Relaxed crystal structures

KMo3As3 (P63/m), relaxed in r2SCAN+rVV10:
{"group": "P6_3/m", "cell": {"a": 9.168, "c": 4.392}, "sites": [["K", "2c", "1/3", "2/3", 0.25], ["Mo", "6h", 0.0389, 0.1932, 0.25], ["As", "6h", 0.3595, 0.2894, 0.25]]}

Mo3TlSb3 (P63/m), no spin, relaxed in r2SCAN+rVV10:
{"group": "P6_3/m", "cell": {"a": 9.54, "c": 4.455}, "sites": [["Tl", "2c", "1/3", "2/3", 0.25], ["Mo", "6h", 0.0406, 0.1824, 0.25], ["Sb", "6h", 0.3793, 0.298, 0.25]]}

NbMo3Co3 (P-6m2), relaxed in r2SCAN+rVV10:
{"group": "P-6m2", "cell": {"a": 4.802, "c": 4.774}, "sites": [["Nb", "1d", "1/3", "2/3", 0.5], ["Mo", "1f", "2/3", "1/3", 0.5], ["Mo", "2g", 0, 0, 0.2567], ["Co", "3j", 0.5014, 0.4986, 0]]}

NbMo3Re3 (P-6m2), relaxed in r2SCAN+rVV10:
{"group": "P-6m2", "cell": {"a": 5.092, "c": 4.966}, "sites": [["Nb", "1d", "1/3", "2/3", 0.5], ["Mo", "1f", "2/3", "1/3", 0.5], ["Mo", "2g", 0, 0, 0.2609], ["Re", "3j", 0.5, 0.5, 0]]}

HfMo3Re3 (P-6m2), relaxed in r2SCAN+rVV10:
{"group": "P-6m2", "cell": {"a": 5.119, "c": 5.008}, "sites": [["Hf", "1d", "1/3", "2/3", 0.5], ["Mo", "1f", "2/3", "1/3", 0.5], ["Mo", "2g", 0, 0, 0.255], ["Re", "3j", 0.4998, 0.5002, 0]]}

NbMo3Be3 (P-6m2), relaxed in r2SCAN+rVV10:
{"group": "P-6m2", "cell": {"a": 4.697, "c": 4.749}, "sites": [["Nb", "1d", "1/3", "2/3", 0.5], ["Mo", "1f", "2/3", "1/3", 0.5], ["Mo", "2g", 0, 0, 0.2482], ["Be", "3j", 0.5034, 0.4966, 0]]}

NbMo3Co3 (P-6m2), relaxed in PBEsol:
{"group": "P-6m2", "cell": {"a": 4.751, "c": 4.739}, "sites": [["Nb", "1d", "1/3", "2/3", 0.5], ["Mo", "1f", "2/3", "1/3", 0.5], ["Mo", "2g", 0, 0, 0.2542], ["Co", "3j", 0.5017, 0.4983, 0]]}

NbMo3Tc3 (P-6m2), relaxed in r2SCAN+rVV10:
{"group": "P-6m2", "cell": {"a": 5.056, "c": 4.945}, "sites": [["Nb", "1d", "1/3", "2/3", 0.5], ["Mo", "1f", "2/3", "1/3", 0.5], ["Mo", "2g", 0, 0, 0.2584], ["Tc", "3j", 0.5001, 0.4999, 0]]}

Ti3VMo3 (Pmm2), no spin, relaxed in r2SCAN+rVV10:
{"group": "Pmm2", "cell": {"a": 4.36, "b": 18.136, "c": 2.758}, "sites": [["Ti", "1a", 0, 0, 0], ["Mo", "2h", 0.5, 0.0745, 0.3882], ["Mo", "2g", 0, 0.1434, 0.679], ["Ti", "2h", 0.5, 0.2156, -0.0062], ["Ti", "2g", 0, 0.287, 0.4094], ["V", "2h", 0.5, 0.3627, 0.7753], ["Mo", "2g", 0, 0.4251, 0.0381], ["Ti", "1d", 0.5, 0.5, 0.3729]]}

Ti3VMo3 (P2/m), no spin, relaxed in r2SCAN+rVV10:
{"group": "P2/m", "cell": {"a": 2.79, "b": 4.348, "c": 17.913, "beta": 92.34}, "sites": [["Ti", "1a", 0, 0, 0], ["Mo", "2n", 0.375, 0.5, 0.0713], ["Mo", "2m", 0.6896, 0, 0.1417], ["Ti", "2n", 0.0312, 0.5, 0.2153], ["Ti", "2m", 0.4676, 0, 0.2877], ["V", "2n", 0.8709, 0.5, 0.3624], ["Mo", "2m", 0.1427, 0, 0.4282], ["Ti", "1h", 0.5, 0.5, 0.5]]}

Mo3CoB3 (Cmcm), relaxed in r2SCAN+rVV10:
{"group": "Cmcm", "cell": {"a": 3.147, "b": 8.408, "c": 10.714}, "sites": [["Co", "4a", 0, 0, 0], ["Mo", "4c", 0, 0.0004, 0.25], ["Mo", "8f", 0, 0.288, 0.1069], ["B", "4c", 0, 0.7064, 0.25], ["B", "8f", 0, 0.5852, 0.1026]]}

NbMo3Mn3 (P-6m2), relaxed in r2SCAN+rVV10:
{"group": "P-6m2", "cell": {"a": 4.891, "c": 4.892}, "sites": [["Nb", "1d", "1/3", "2/3", 0.5], ["Mo", "1f", "2/3", "1/3", 0.5], ["Mo", "2g", 0, 0, 0.253], ["Mn", "3j", 0.5035, 0.4965, 0]]}

HfMo3Mn3 (P-6m2), relaxed in r2SCAN+rVV10:
{"group": "P-6m2", "cell": {"a": 4.943, "c": 4.961}, "sites": [["Hf", "1d", "1/3", "2/3", 0.5], ["Mo", "1f", "2/3", "1/3", 0.5], ["Mo", "2g", 0, 0, 0.2539], ["Mn", "3j", 0.5016, 0.4984, 0]]}

NbMo3Ga3 (P-6m2), relaxed in r2SCAN+rVV10:
{"group": "P-6m2", "cell": {"a": 5, "c": 4.872}, "sites": [["Nb", "1d", "1/3", "2/3", 0.5], ["Mo", "1f", "2/3", "1/3", 0.5], ["Mo", "2g", 0, 0, 0.2459], ["Ga", "3j", 0.5005, 0.4995, 0]]}
